Relaxed structures from a DFT study of Be on Zn's site at the prismatic stacking fault on (11-20) in ZnO (P63mc)

They can include metastable forms and reference structures, such as a clean host or a free molecule. Learned potentials proposed many of the starting structures, and made any amorphous part.

A guest at one site (BeO120Zn119), relaxed in r2SCAN:
240
Lattice="10.4233 0 0 0 11.2085 0 -2.6058 0 24.4823" pbc="T T T"
Zn 0.001 0.936 0.699
O 3.231 0.939 0.707
Zn 5.212 0.937 0.693
O 8.443 0.937 0.696
O 0.626 4.668 0.694
Zn 2.607 4.668 0.696
O 5.837 4.667 0.689
Zn 7.817 4.669 0.691
Zn 0 6.538 0.695
O 3.231 6.54 0.699
Zn 5.211 6.538 0.692
O 8.443 6.54 0.694
O 0.626 10.274 0.697
Zn 2.606 10.276 0.701
O 5.837 10.274 0.694
Zn 7.817 10.275 0.695
O 0.627 1.866 2.323
Zn 2.608 1.868 2.334
O 5.835 1.866 2.32
Zn 7.817 1.869 2.318
Zn 0 3.737 2.315
O 3.231 3.74 2.321
Zn 5.211 3.738 2.312
O 8.443 3.739 2.313
O 0.625 7.474 2.314
Zn 2.606 7.476 2.319
O 5.836 7.474 2.313
Zn 7.816 7.476 2.313
Zn 0 9.344 2.319
O 3.23 9.349 2.329
Zn 5.211 9.345 2.318
O 8.442 9.346 2.318
Zn 0.002 0.94 3.949
Zn 5.209 0.941 3.947
O 8.443 0.943 3.944
O 0.626 4.671 3.935
Zn 2.606 4.674 3.942
O 5.837 4.672 3.933
Zn 7.817 4.675 3.932
Zn -0.001 6.541 3.935
O 3.23 6.547 3.943
Zn 5.21 6.543 3.934
O 8.442 6.545 3.935
O 0.625 10.278 3.939
Zn 2.605 10.284 3.949
O 5.835 10.279 3.94
Zn 7.815 10.282 3.937
O 3.228 0.948 3.97
O 0.629 1.866 5.574
Zn 2.61 1.875 5.607
O 5.834 1.869 5.574
Zn 7.816 1.877 5.566
Zn 0.003 3.735 5.556
O 3.231 3.748 5.567
Zn 5.21 3.741 5.554
O 8.445 3.745 5.553
O 0.625 7.476 5.553
Zn 2.604 7.487 5.561
O 5.835 7.478 5.554
Zn 7.815 7.483 5.553
Zn -0.001 9.346 5.56
Zn 5.208 9.348 5.562
O 3.227 9.362 5.582
O 8.441 9.353 5.561
Zn -0.001 0.936 7.197
Zn 5.209 0.937 7.196
O 8.442 0.954 7.19
O 0.629 4.667 7.174
Zn 2.607 4.693 7.182
O 5.842 4.675 7.17
Zn 7.82 4.688 7.166
Zn 0 6.533 7.168
Zn 5.208 6.542 7.172
O 3.23 6.567 7.188
O 8.444 6.556 7.174
O 0.624 10.275 7.179
Zn 2.6 10.306 7.197
O 5.834 10.279 7.181
Zn 7.812 10.296 7.173
O 3.23 0.966 7.255
O 0.655 1.861 8.812
O 5.841 1.858 8.83
Zn 7.829 1.873 8.834
Zn 0.011 3.723 8.799
O 3.255 3.75 8.792
Zn 5.23 3.737 8.794
O 8.457 3.743 8.779
O 0.638 7.477 8.778
Zn 2.614 7.524 8.81
O 5.845 7.486 8.786
Zn 7.823 7.495 8.8
Zn -0.008 9.34 8.802
O 3.24 9.403 8.841
Zn 5.221 9.355 8.819
O 8.438 9.369 8.801
Zn 2.628 1.884 8.918
Zn 0.103 0.97 10.439
Zn 5.167 1.025 10.44
O 8.551 1.009 10.41
O 0.668 4.62 10.383
O 5.882 4.627 10.382
Zn 7.851 4.646 10.375
Zn 2.64 4.653 10.383
Zn 0.032 6.579 10.377
O 3.267 6.623 10.392
Zn 5.237 6.582 10.383
O 8.484 6.604 10.386
O 0.671 10.2 10.391
Zn 2.632 10.32 10.43
O 5.843 10.254 10.416
Zn 7.826 10.271 10.401
O 3.191 1.107 10.636
O 3.285 4.633 12.243
O 8.478 4.61 12.247
O 5.88 6.601 12.25
O 0.94 0.934 12.253
Be 2.614 0.858 12.259
O 5.925 1.018 12.251
Zn 7.872 0.976 12.259
Zn 0.026 4.639 12.251
Zn 5.254 4.641 12.254
O 0.659 6.598 12.25
Zn 2.628 6.572 12.262
Zn 7.85 6.572 12.256
Zn 0.072 10.229 12.262
O 8.521 10.225 12.254
Zn 5.192 10.314 12.287
O 3.197 10.449 12.335
O 3.172 1.716 13.594
Zn 0.099 1.823 13.771
Zn 5.146 1.863 13.795
O 8.539 1.851 13.84
Zn 2.625 3.628 13.753
O 0.652 3.716 13.826
O 5.848 3.711 13.841
Zn 7.833 3.694 13.829
Zn 0.005 7.473 13.848
O 3.245 7.498 13.841
Zn 5.224 7.491 13.835
Zn 7.825 9.337 13.827
Zn 2.615 9.364 13.844
O 5.842 9.364 13.836
O 8.451 7.468 13.857
O 0.641 9.334 13.869
O 0.648 0.925 15.447
Zn 2.622 0.915 15.359
Zn 7.82 0.931 15.437
O 5.835 0.953 15.422
Zn 0.006 4.649 15.441
O 3.228 4.608 15.393
O 8.449 4.649 15.45
Zn 5.207 4.664 15.448
Zn 2.615 6.492 15.434
O 0.636 6.518 15.458
O 5.834 6.533 15.454
Zn 7.814 6.512 15.464
Zn -0.007 10.279 15.477
O 3.253 10.264 15.477
Zn 5.225 10.287 15.473
O 8.439 10.268 15.462
O 3.233 1.846 17.002
Zn 2.607 3.719 17.042
Zn 0.005 1.856 17.055
Zn 5.215 1.865 17.056
O 8.446 1.855 17.064
O 0.629 3.726 17.068
O 5.84 3.734 17.067
Zn 7.821 3.725 17.072
O 3.23 7.442 17.055
Zn 0.006 7.454 17.072
Zn 5.21 7.464 17.074
O 8.448 7.456 17.075
O 0.627 9.326 17.081
Zn 2.608 9.319 17.073
O 5.845 9.332 17.077
Zn 7.825 9.326 17.079
Zn 2.613 0.928 18.646
O 0.632 0.929 18.683
O 5.837 0.931 18.679
Zn 7.82 0.926 18.687
O 3.231 4.649 18.669
O -1.978 4.659 18.692
Zn 0.003 4.657 18.688
Zn 5.212 4.662 18.689
O 0.628 6.527 18.698
Zn 2.607 6.522 18.686
O 5.838 6.532 18.694
Zn 7.819 6.528 18.697
O -1.976 10.266 18.698
Zn 0.005 10.268 18.698
O 3.234 10.263 18.689
Zn 5.212 10.268 18.695
O -1.977 1.858 20.309
Zn 0.005 1.858 20.306
O 3.23 1.853 20.284
Zn 5.211 1.86 20.304
O 0.628 3.729 20.313
Zn 2.607 3.726 20.299
O 5.838 3.73 20.31
Zn 7.819 3.728 20.313
O -1.978 7.465 20.315
Zn 0.002 7.465 20.315
O 3.232 7.462 20.305
Zn 5.212 7.467 20.314
O 0.628 9.335 20.32
Zn 2.608 9.335 20.312
O 5.839 9.337 20.315
Zn 7.82 9.335 20.318
O 0.628 0.933 21.935
Zn 2.608 0.932 21.918
O 5.837 0.933 21.929
Zn 7.819 0.932 21.934
O -1.979 4.663 21.933
Zn 0.002 4.663 21.933
O 3.231 4.66 21.923
Zn 5.212 4.664 21.93
O 0.627 6.534 21.938
Zn 2.607 6.532 21.93
O 5.838 6.534 21.935
Zn 7.818 6.533 21.936
O -1.979 10.27 21.938
Zn 0.002 10.271 21.939
O 3.233 10.269 21.932
Zn 5.213 10.271 21.935
O 3.23 1.862 23.547
Zn 2.606 3.733 23.549
O -1.979 1.863 23.557
Zn 0.002 1.863 23.559
Zn 5.212 1.864 23.553
O 0.626 3.735 23.558
O 5.837 3.735 23.554
Zn 7.818 3.733 23.556
O -1.98 7.469 23.556
Zn 0.001 7.47 23.557
O 3.231 7.468 23.551
Zn 5.211 7.47 23.554
O 0.626 9.341 23.563
Zn 2.606 9.34 23.555
O 5.838 9.34 23.558
Zn 7.818 9.339 23.559

A guest at one site (BeO120Zn119), relaxed in r2SCAN:
240
Lattice="10.4233 0 0 0 11.2085 0 -2.6058 0 24.4823" pbc="T T T"
Zn 0.002 0.932 0.691
O 3.233 0.934 0.692
Zn 5.214 0.933 0.685
O 8.445 0.934 0.688
O 0.628 4.665 0.692
Zn 2.609 4.666 0.693
O 5.837 4.664 0.682
Zn 7.818 4.667 0.688
Zn 0.002 6.536 0.695
O 3.233 6.538 0.697
Zn 5.213 6.536 0.688
O 8.444 6.538 0.691
O 0.628 10.27 0.696
Zn 2.609 10.27 0.698
O 5.838 10.269 0.691
Zn 7.819 10.271 0.693
O 0.628 1.863 2.313
Zn 2.608 1.865 2.315
O 5.838 1.863 2.309
Zn 7.819 1.865 2.31
Zn 0.002 3.734 2.314
O 3.233 3.737 2.32
Zn 5.214 3.735 2.308
O 8.444 3.736 2.311
O 0.628 7.465 2.318
Zn 2.609 7.466 2.323
O 5.838 7.465 2.314
Zn 7.819 7.468 2.314
Zn 0.003 9.336 2.317
O 3.233 9.338 2.321
Zn 5.213 9.337 2.313
O 8.445 9.339 2.314
Zn 0.002 0.928 3.932
O 3.233 0.932 3.937
Zn 5.213 0.929 3.93
O 8.445 0.933 3.931
O 0.628 4.661 3.938
Zn 2.609 4.663 3.947
O 5.837 4.661 3.936
Zn 7.819 4.665 3.935
Zn 0.003 6.532 3.94
O 3.232 6.536 3.949
Zn 5.213 6.532 3.936
O 8.445 6.536 3.936
O 0.628 10.266 3.94
Zn 2.609 10.268 3.947
O 5.838 10.266 3.938
Zn 7.819 10.271 3.936
O 0.628 1.858 5.554
Zn 2.608 1.864 5.56
O 5.838 1.859 5.554
Zn 7.819 1.867 5.552
Zn 0.003 3.729 5.561
O 3.231 3.738 5.578
Zn 5.213 3.73 5.561
O 8.445 3.737 5.56
O 0.628 7.46 5.564
Zn 2.609 7.465 5.577
O 5.839 7.46 5.562
Zn 7.82 7.469 5.557
Zn 0.003 9.33 5.56
O 3.233 9.337 5.571
Zn 5.213 9.331 5.559
O 8.445 9.339 5.558
Zn 0.002 0.908 7.165
O 3.234 0.923 7.178
Zn 5.212 0.912 7.167
O 8.447 0.931 7.168
O 0.63 4.659 7.181
Zn 2.608 4.679 7.202
O 5.839 4.66 7.184
Zn 7.819 4.68 7.176
Zn 0.005 6.528 7.185
O 3.232 6.549 7.208
Zn 5.209 6.528 7.179
O 8.449 6.547 7.181
O 0.631 10.25 7.185
Zn 2.609 10.259 7.2
O 5.838 10.251 7.187
Zn 7.817 10.272 7.178
O 0.638 1.857 8.774
Zn 2.614 1.88 8.789
O 5.853 1.857 8.776
Zn 7.829 1.876 8.79
Zn 0.01 3.725 8.809
O 3.244 3.747 8.827
Zn 5.221 3.724 8.811
O 8.454 3.746 8.795
O 0.646 7.447 8.814
O 5.844 7.454 8.808
Zn 7.826 7.475 8.812
Zn 0.018 9.318 8.821
O 3.237 9.333 8.839
Zn 5.217 9.327 8.824
O 8.459 9.344 8.8
Zn 2.626 7.448 8.871
Zn 0.022 0.98 10.38
O 3.275 1.039 10.403
Zn 5.247 0.989 10.391
O 8.474 1.006 10.395
O 0.673 4.581 10.413
O 5.862 4.564 10.438
Zn 7.843 4.603 10.419
Zn 0.015 6.534 10.4
Zn 5.256 6.538 10.401
O 8.466 6.572 10.399
O 0.666 10.231 10.399
O 5.871 10.232 10.407
Zn 2.636 10.292 10.419
Zn 7.845 10.253 10.393
Zn 2.638 4.559 10.484
O 3.28 6.51 10.452
O 0.669 1.026 12.243
O 5.868 1.031 12.269
Zn 7.847 0.993 12.273
Zn 2.639 1.093 12.274
Zn 0.101 4.608 12.306
Zn 5.153 4.624 12.292
O 8.552 4.596 12.266
Zn 2.618 6.515 12.315
Zn 7.849 6.54 12.275
O 0.657 6.59 12.264
O 5.872 6.56 12.274
O 8.481 10.24 12.262
Zn 0.031 10.279 12.27
O 3.265 10.325 12.297
Zn 5.236 10.28 12.279
O 3.171 4.509 12.443
Zn 0.075 1.942 13.841
Zn 5.154 1.933 13.835
O 3.164 2.134 13.847
Be 2.614 3.743 13.821
Zn 7.836 3.73 13.84
O 5.886 3.753 13.85
Zn 0 7.496 13.843
Zn 5.231 7.49 13.844
Zn 7.83 9.337 13.843
Zn 2.613 9.354 13.84
O 8.517 1.882 13.855
O 0.915 3.75 13.851
O 3.254 7.491 13.851
O 8.447 7.466 13.86
O 0.637 9.36 13.856
O 5.852 9.356 13.857
O 3.16 4.555 15.232
Zn 7.816 0.944 15.446
Zn 2.615 1.006 15.416
O 5.831 0.968 15.43
Zn 0.072 4.661 15.417
Zn 5.146 4.666 15.423
O 8.512 4.661 15.447
Zn 2.613 6.471 15.418
O 3.231 10.334 15.448
O 0.64 0.96 15.459
O 0.64 6.545 15.453
O 5.83 6.518 15.462
Zn 7.815 6.505 15.469
Zn 0.001 10.309 15.468
Zn 5.208 10.308 15.464
O 8.445 10.285 15.466
Zn 2.616 3.739 16.979
O 5.833 3.759 17.04
O 3.228 7.451 17.026
Zn 2.612 9.339 17.042
Zn -0.004 1.878 17.077
O 3.249 1.878 17.063
Zn 5.226 1.881 17.071
O 8.439 1.874 17.072
O 0.64 3.74 17.063
Zn 7.82 3.748 17.052
Zn 0.002 7.475 17.064
Zn 5.211 7.475 17.068
O 8.443 7.47 17.07
O 0.632 9.345 17.069
O 5.834 9.346 17.067
Zn 7.817 9.34 17.074
O 3.23 4.667 18.621
O 0.629 0.936 18.689
Zn 2.61 0.934 18.67
O 5.843 0.937 18.685
Zn 7.823 0.935 18.691
O -1.98 4.67 18.683
Zn 0.003 4.673 18.676
Zn 5.213 4.676 18.673
O 0.626 6.544 18.689
Zn 2.605 6.541 18.668
O 5.838 6.545 18.69
Zn 7.819 6.541 18.693
O -1.976 10.273 18.694
Zn 0.005 10.274 18.691
O 3.231 10.266 18.675
Zn 5.21 10.277 18.691
O -1.976 1.869 20.311
Zn 0.006 1.872 20.31
O 3.232 1.869 20.295
Zn 5.212 1.87 20.306
O 0.631 3.742 20.299
Zn 2.612 3.743 20.264
O 5.836 3.742 20.295
Zn 7.818 3.738 20.303
O -1.979 7.472 20.314
Zn 0.002 7.472 20.311
O 3.231 7.466 20.294
Zn 5.212 7.474 20.311
O 0.628 9.342 20.313
Zn 2.607 9.34 20.302
O 5.838 9.344 20.31
Zn 7.819 9.342 20.314
O 0.628 0.937 21.931
Zn 2.609 0.938 21.919
O 5.839 0.938 21.926
Zn 7.82 0.936 21.931
O -1.978 4.667 21.927
Zn 0.004 4.667 21.924
O 3.23 4.664 21.903
Zn 5.211 4.668 21.922
O 0.627 6.539 21.933
Zn 2.607 6.537 21.921
O 5.838 6.539 21.93
Zn 7.819 6.537 21.934
O -1.978 10.274 21.935
Zn 0.003 10.275 21.934
O 3.232 10.273 21.925
Zn 5.213 10.276 21.932
O 3.233 1.866 23.545
Zn 5.213 1.867 23.55
Zn 2.609 3.738 23.534
O 5.838 3.739 23.545
O 3.232 7.467 23.546
Zn 2.608 9.34 23.548
O -1.978 1.866 23.553
Zn 0.003 1.867 23.553
O 0.628 3.739 23.55
Zn 7.82 3.737 23.55
O -1.979 7.469 23.556
Zn 0.002 7.469 23.556
Zn 5.213 7.47 23.552
O 0.627 9.341 23.556
O 5.838 9.341 23.552
Zn 7.819 9.339 23.555

A guest at one site (BeO120Zn119), relaxed in r2SCAN:
240
Lattice="10.4233 0 0 0 11.2085 0 -2.6058 0 24.4823" pbc="T T T"
Zn 0.001 0.935 0.686
O 3.233 0.937 0.687
Zn 5.213 0.936 0.672
O 8.443 0.937 0.682
O 0.626 4.667 0.688
Zn 2.607 4.668 0.689
O 5.836 4.666 0.679
Zn 7.817 4.669 0.686
Zn 0.001 6.538 0.69
O 3.232 6.539 0.691
Zn 5.212 6.538 0.683
O 8.443 6.539 0.688
O 0.627 10.273 0.689
Zn 2.607 10.274 0.69
O 5.838 10.273 0.682
Zn 7.818 10.274 0.686
O 0.627 1.865 2.309
Zn 2.608 1.867 2.311
O 5.836 1.864 2.3
Zn 7.817 1.867 2.306
Zn 0.001 3.736 2.31
O 3.232 3.738 2.312
Zn 5.212 3.736 2.304
O 8.443 3.738 2.308
O 0.626 7.47 2.312
Zn 2.607 7.472 2.313
O 5.837 7.47 2.307
Zn 7.818 7.472 2.309
Zn 0.001 9.341 2.311
O 3.232 9.344 2.313
Zn 5.212 9.342 2.306
O 8.443 9.343 2.308
Zn 0.001 0.935 3.932
O 3.232 0.94 3.938
Zn 5.212 0.936 3.927
O 8.443 0.939 3.93
O 0.627 4.667 3.932
Zn 2.607 4.67 3.935
O 5.837 4.667 3.928
Zn 7.818 4.671 3.929
Zn 0.001 6.538 3.933
O 3.232 6.542 3.937
Zn 5.212 6.538 3.93
O 8.444 6.542 3.931
O 0.627 10.272 3.932
Zn 2.607 10.277 3.935
O 5.837 10.273 3.929
Zn 7.818 10.277 3.929
O 0.628 1.863 5.556
Zn 2.609 1.87 5.565
O 5.837 1.864 5.553
Zn 7.818 1.872 5.553
Zn 0.002 3.734 5.554
O 3.232 3.743 5.56
Zn 5.212 3.735 5.551
O 8.444 3.742 5.552
O 0.627 7.468 5.556
Zn 2.608 7.476 5.561
O 5.838 7.469 5.553
Zn 7.819 7.476 5.553
Zn 0.002 9.339 5.553
O 3.232 9.348 5.56
Zn 5.213 9.34 5.552
O 8.444 9.347 5.552
Zn 0.001 0.924 7.174
O 3.233 0.946 7.193
Zn 5.211 0.926 7.173
O 8.445 0.945 7.175
O 0.629 4.663 7.174
Zn 2.607 4.683 7.179
O 5.839 4.665 7.172
Zn 7.818 4.683 7.168
Zn 0.002 6.531 7.174
Zn 5.211 6.533 7.172
O 3.233 6.553 7.187
O 8.446 6.551 7.175
O 0.629 10.265 7.174
Zn 2.607 10.284 7.179
O 5.839 10.267 7.175
Zn 7.817 10.286 7.169
O 0.641 1.858 8.793
Zn 2.619 1.877 8.831
O 5.847 1.859 8.795
Zn 7.826 1.878 8.807
Zn 0.011 3.727 8.802
O 3.244 3.749 8.799
Zn 5.221 3.73 8.802
O 8.456 3.747 8.785
O 0.642 7.462 8.795
Zn 2.621 7.482 8.826
O 5.848 7.467 8.795
Zn 7.828 7.484 8.807
Zn 0.013 9.332 8.806
Zn 5.222 9.339 8.809
O 3.243 9.358 8.807
O 8.457 9.354 8.79
Zn 0.034 0.98 10.404
Zn 5.231 0.986 10.408
O 8.482 1.008 10.409
O 0.661 4.603 10.402
Zn 2.632 4.625 10.414
O 5.874 4.609 10.4
Zn 7.848 4.635 10.39
Zn 0.031 6.566 10.397
O 3.267 6.585 10.422
Zn 5.239 6.567 10.395
O 8.481 6.597 10.4
O 0.662 10.221 10.398
O 5.876 10.234 10.399
Zn 2.633 10.267 10.405
Zn 7.849 10.257 10.387
O 3.259 1.026 10.456
O 0.676 0.986 12.27
O 5.864 1.011 12.283
Zn 7.843 0.978 12.283
Zn 0.028 4.626 12.275
O 3.263 4.575 12.293
Zn 5.238 4.625 12.271
O 8.477 4.606 12.263
O 0.667 6.588 12.268
Zn 2.638 6.565 12.299
O 5.868 6.591 12.269
Zn 7.843 6.567 12.271
Zn 0.017 10.241 12.264
O 3.288 10.214 12.269
Zn 5.258 10.244 12.27
O 8.469 10.221 12.263
Zn 2.642 0.94 12.357
Zn 7.826 3.699 13.847
Zn 0.011 7.494 13.849
Zn 0.079 1.852 13.894
Zn 5.154 1.855 13.884
O 8.521 1.851 13.873
O 0.65 3.736 13.87
Zn 2.624 3.655 13.885
O 5.842 3.709 13.863
O 3.24 7.515 13.881
Zn 5.22 7.495 13.853
O 8.455 7.475 13.863
Zn 7.828 9.345 13.87
O 0.648 9.356 13.861
Zn 2.621 9.397 13.892
O 5.842 9.367 13.891
O 3.165 1.736 14.078
O 0.902 0.938 15.47
Be 2.597 0.928 15.472
O 5.88 0.94 15.466
Zn 7.833 0.922 15.471
Zn -0.007 4.683 15.472
O 3.247 4.669 15.464
Zn 5.223 4.677 15.471
O 8.438 4.656 15.468
O 0.626 6.545 15.471
Zn 2.602 6.527 15.473
O 5.843 6.542 15.469
Zn 7.82 6.525 15.474
Zn 0.073 10.339 15.473
Zn 5.14 10.335 15.473
O 8.514 10.286 15.47
O 3.151 10.526 15.47
O 3.154 1.741 16.859
Zn 0.072 1.844 17.036
Zn 5.144 1.848 17.039
Zn 2.613 3.662 17.031
Zn 2.613 9.408 17.041
O 8.511 1.857 17.066
O 0.638 3.73 17.071
O 5.83 3.701 17.075
Zn 7.817 3.704 17.079
Zn 0.001 7.491 17.08
O 3.229 7.525 17.058
Zn 5.211 7.491 17.074
O 8.443 7.481 17.08
O 0.638 9.352 17.081
O 5.83 9.363 17.05
Zn 7.818 9.352 17.061
Zn 2.612 0.928 18.608
O 3.227 4.642 18.642
O 0.637 0.929 18.687
O 5.831 0.948 18.661
Zn 7.818 0.943 18.672
O -1.982 4.665 18.686
Zn 0.001 4.665 18.682
Zn 5.21 4.664 18.682
O 0.632 6.534 18.688
Zn 2.612 6.531 18.658
O 5.832 6.536 18.684
Zn 7.815 6.534 18.691
O -1.987 10.277 18.692
Zn -0.007 10.275 18.699
O 3.249 10.276 18.688
Zn 5.226 10.279 18.692
O 3.229 1.861 20.244
O -1.982 1.866 20.301
Zn 0 1.866 20.296
Zn 5.211 1.869 20.293
O 0.625 3.736 20.306
Zn 2.604 3.735 20.285
O 5.836 3.738 20.306
Zn 7.817 3.736 20.309
O -1.977 7.467 20.31
Zn 0.004 7.465 20.308
O 3.23 7.458 20.291
Zn 5.209 7.468 20.307
O 0.627 9.336 20.311
Zn 2.608 9.333 20.293
O 5.842 9.337 20.307
Zn 7.822 9.337 20.311
O 0.63 0.937 21.92
Zn 2.61 0.937 21.886
O 5.834 0.936 21.915
Zn 7.817 0.934 21.922
O -1.98 4.667 21.93
Zn 0 4.667 21.928
O 3.23 4.661 21.911
Zn 5.211 4.668 21.927
O 0.627 6.536 21.932
Zn 2.606 6.535 21.919
O 5.837 6.538 21.928
Zn 7.818 6.537 21.931
O -1.977 10.273 21.93
Zn 0.004 10.275 21.929
O 3.231 10.272 21.916
Zn 5.21 10.273 21.925
O -1.979 1.864 23.545
Zn 0.003 1.864 23.543
O 3.229 1.861 23.522
Zn 5.21 1.865 23.54
O 0.626 3.736 23.55
Zn 2.606 3.733 23.538
O 5.837 3.735 23.547
O 3.231 7.469 23.541
Zn 5.211 7.472 23.549
Zn 2.607 9.343 23.54
O 5.838 9.342 23.547
Zn 7.818 3.734 23.55
O -1.979 7.471 23.551
Zn 0.001 7.471 23.551
O 0.627 9.342 23.551
Zn 7.819 9.341 23.55

A guest at one site (BeO120Zn119), relaxed in r2SCAN:
240
Lattice="10.4233 0 0 0 11.2085 0 -2.6058 0 24.4823" pbc="T T T"
Zn 0.002 0.928 0.724
O 3.236 0.931 0.708
Zn 5.217 0.931 0.705
O 8.445 0.93 0.706
Zn 2.606 4.671 0.721
O 5.836 4.668 0.714
Zn 7.818 4.669 0.721
Zn -0.002 6.538 0.73
O 3.231 6.541 0.708
Zn 5.212 6.539 0.706
O 8.443 6.539 0.71
O 0.625 10.261 0.724
Zn 2.604 10.271 0.708
O 5.84 10.27 0.706
Zn 7.822 10.268 0.709
O 0.623 4.664 0.772
O 0.643 1.873 2.328
Zn 2.62 1.872 2.323
O 5.831 1.873 2.324
Zn 7.811 1.87 2.319
Zn 5.212 3.747 2.343
O 8.455 3.732 2.33
Zn 2.604 7.467 2.332
O 5.836 7.469 2.328
Zn 7.818 7.468 2.334
O 3.227 9.339 2.332
Zn 5.21 9.339 2.326
O 8.45 9.337 2.33
Zn 0.007 3.733 2.409
O 3.225 3.751 2.353
O 0.622 7.447 2.371
Zn 0.007 9.336 2.358
O 8.456 0.947 3.936
O 5.905 4.663 3.948
O 3.223 6.504 3.938
Zn 5.211 6.511 3.936
O 8.455 6.533 3.944
Zn 2.605 10.294 3.941
O 5.838 10.287 3.935
Zn 7.82 10.294 3.936
Zn 5.213 0.95 3.955
Zn 0.008 1.007 3.977
O 3.225 0.957 3.964
Zn 2.537 4.65 3.974
Zn 7.889 4.648 3.98
Zn 0.007 6.47 3.982
O 0.624 10.332 3.956
O 0.547 4.549 4.157
Zn 2.537 1.924 5.548
O 5.906 1.886 5.548
Zn 7.89 1.929 5.548
O 0.547 2.127 5.549
Be -0.009 3.739 5.55
O 3.274 3.741 5.548
Zn 5.228 3.734 5.547
O 8.717 3.741 5.549
O 0.641 7.482 5.548
Zn 2.619 7.476 5.547
O 5.83 7.466 5.548
Zn 7.811 7.481 5.548
Zn -0.002 9.343 5.549
O 3.237 9.342 5.548
Zn 5.216 9.338 5.547
O 8.443 9.346 5.549
O 0.548 4.544 6.941
Zn 5.212 0.943 7.136
Zn 0.008 1.003 7.117
O 3.227 0.966 7.132
Zn 2.537 4.659 7.116
O 5.908 4.657 7.146
Zn 7.89 4.656 7.112
Zn 0.006 6.462 7.109
O 0.626 10.33 7.138
Zn 2.605 10.306 7.148
O 8.458 0.956 7.162
O 3.225 6.51 7.156
Zn 5.21 6.501 7.154
O 8.457 6.54 7.151
O 5.84 10.283 7.158
Zn 7.819 10.306 7.154
Zn 0.019 3.731 8.701
O 3.237 3.762 8.737
O 0.633 7.444 8.717
Zn 0.017 9.333 8.745
O 0.655 1.868 8.766
Zn 2.63 1.884 8.783
O 5.844 1.866 8.767
Zn 7.823 1.88 8.789
Zn 5.223 3.739 8.761
O 8.468 3.742 8.762
Zn 2.614 7.479 8.769
O 5.847 7.463 8.759
Zn 7.827 7.48 8.768
O 3.239 9.35 8.756
Zn 5.22 9.332 8.777
O 8.462 9.348 8.759
O 0.658 4.625 10.309
Zn 2.633 4.649 10.347
Zn 0.022 6.583 10.341
Zn 0.029 0.961 10.352
O 3.273 0.989 10.371
Zn 5.245 0.963 10.367
O 8.481 0.987 10.375
O 5.87 4.613 10.365
Zn 7.844 4.641 10.352
O 3.268 6.609 10.37
Zn 5.241 6.577 10.366
O 8.475 6.604 10.37
O 0.66 10.201 10.359
Zn 2.632 10.236 10.364
O 5.877 10.209 10.374
Zn 7.85 10.232 10.365
O 0.663 0.985 12.228
Zn 2.635 0.962 12.243
O 5.876 0.988 12.24
Zn 7.848 0.959 12.247
Zn 0.032 4.63 12.202
O 3.262 4.606 12.222
Zn 5.236 4.632 12.238
O 8.483 4.603 12.225
O 0.659 6.592 12.216
Zn 2.632 6.571 12.24
O 5.874 6.594 12.238
Zn 7.846 6.565 12.243
Zn 0.029 10.232 12.235
O 3.269 10.209 12.235
Zn 5.241 10.236 12.246
O 8.481 10.206 12.238
Zn 0.012 1.873 13.823
O 3.244 1.856 13.845
Zn 5.223 1.875 13.834
O 8.458 1.854 13.848
O 0.635 3.747 13.821
Zn 2.614 3.726 13.823
O 5.851 3.745 13.842
Zn 7.831 3.726 13.825
Zn 0.012 7.47 13.821
O 3.243 7.456 13.846
Zn 5.222 7.476 13.835
O 8.457 7.454 13.848
O 0.638 9.342 13.842
Zn 2.616 9.327 13.833
Zn 7.83 9.325 13.835
O 5.851 9.345 13.85
O 0.628 0.941 15.457
Zn 2.606 0.922 15.465
O 5.841 0.941 15.464
Zn 7.819 0.921 15.469
Zn 0.001 4.672 15.452
O 3.233 4.655 15.457
Zn 5.213 4.674 15.465
O 8.446 4.654 15.462
O 0.628 6.541 15.456
Zn 2.606 6.523 15.466
O 5.84 6.542 15.465
Zn 7.819 6.522 15.469
Zn 0.001 10.279 15.461
O 3.234 10.262 15.462
Zn 5.213 10.281 15.469
O 8.446 10.261 15.465
Zn 0.001 1.867 17.081
O 3.233 1.86 17.082
Zn 5.213 1.868 17.086
O 8.444 1.86 17.087
O 0.625 3.739 17.076
Zn 2.607 3.731 17.082
O 5.839 3.739 17.084
Zn 7.82 3.731 17.088
Zn 0.002 7.469 17.079
O 3.232 7.463 17.082
Zn 5.213 7.471 17.086
O 8.444 7.462 17.087
O 0.626 9.341 17.08
Zn 2.607 9.334 17.083
O 5.839 9.341 17.085
Zn 7.82 9.334 17.087
O 0.626 0.935 18.704
Zn 2.607 0.931 18.705
O 5.838 0.934 18.707
Zn 7.819 0.931 18.711
O -1.98 4.662 18.715
Zn 0.001 4.666 18.703
O 3.232 4.663 18.704
Zn 5.213 4.667 18.709
O 0.625 6.537 18.703
Zn 2.606 6.534 18.705
O 5.838 6.538 18.707
Zn 7.819 6.533 18.711
O -1.98 10.268 18.71
Zn 0.001 10.271 18.704
O 3.232 10.268 18.704
Zn 5.213 10.272 18.707
O -1.979 1.864 20.334
Zn 0.001 1.866 20.327
O 3.232 1.864 20.326
Zn 5.213 1.866 20.328
O 0.625 3.737 20.329
Zn 2.606 3.735 20.329
O 5.839 3.737 20.332
Zn 7.82 3.736 20.344
O -1.98 7.465 20.336
Zn 0 7.468 20.326
O 3.232 7.467 20.326
Zn 5.213 7.469 20.329
O 0.625 9.339 20.326
Zn 2.606 9.337 20.326
O 5.838 9.339 20.328
Zn 7.819 9.337 20.334
O 0.626 0.935 21.95
Zn 2.607 0.934 21.948
O 5.839 0.934 21.95
O 0.625 6.536 21.949
Zn 2.606 6.535 21.948
Zn 0 10.273 21.948
O 3.232 10.272 21.946
Zn 5.213 10.273 21.949
Zn 7.819 0.935 21.958
O -1.982 4.661 21.975
Zn -0.001 4.665 21.954
O 3.232 4.664 21.952
Zn 5.214 4.665 21.957
O 5.838 6.536 21.95
Zn 7.818 6.534 21.96
O -1.98 10.27 21.957
O -1.98 1.865 23.583
Zn -0.001 1.866 23.572
O 3.234 1.867 23.568
Zn 5.216 1.868 23.57
O 0.623 3.738 23.581
Zn 2.605 3.736 23.575
O 5.842 3.738 23.58
Zn 7.823 3.739 23.613
O -1.981 7.463 23.586
Zn -0.001 7.47 23.569
O 3.232 7.469 23.567
Zn 5.212 7.468 23.571
O 0.626 9.34 23.569
Zn 2.606 9.339 23.567
O 5.839 9.338 23.569
Zn 7.818 9.337 23.579
